Relaxed crystal structures

PdCu4 (Cmmm), relaxed in r2SCAN:
{"group": "Cmmm", "cell": {"a": 3.695, "b": 18.082, "c": 3.648}, "sites": [["Pd", "4j", 0, 0.1015, 0.5], ["Cu", "2a", 0, 0, 0], ["Cu", "2c", 0.5, 0, 0.5], ["Cu", "4i", 0, 0.3987, 0], ["Cu", "4i", 0, 0.2029, 0], ["Cu", "4j", 0, 0.2974, 0.5]]}

V (P63/mmc), relaxed in r2SCAN:
{"group": "P6_3/mmc", "cell": {"a": 2.598, "c": 4.664}, "sites": [["V", "2c", "1/3", "2/3", 0.25]]}
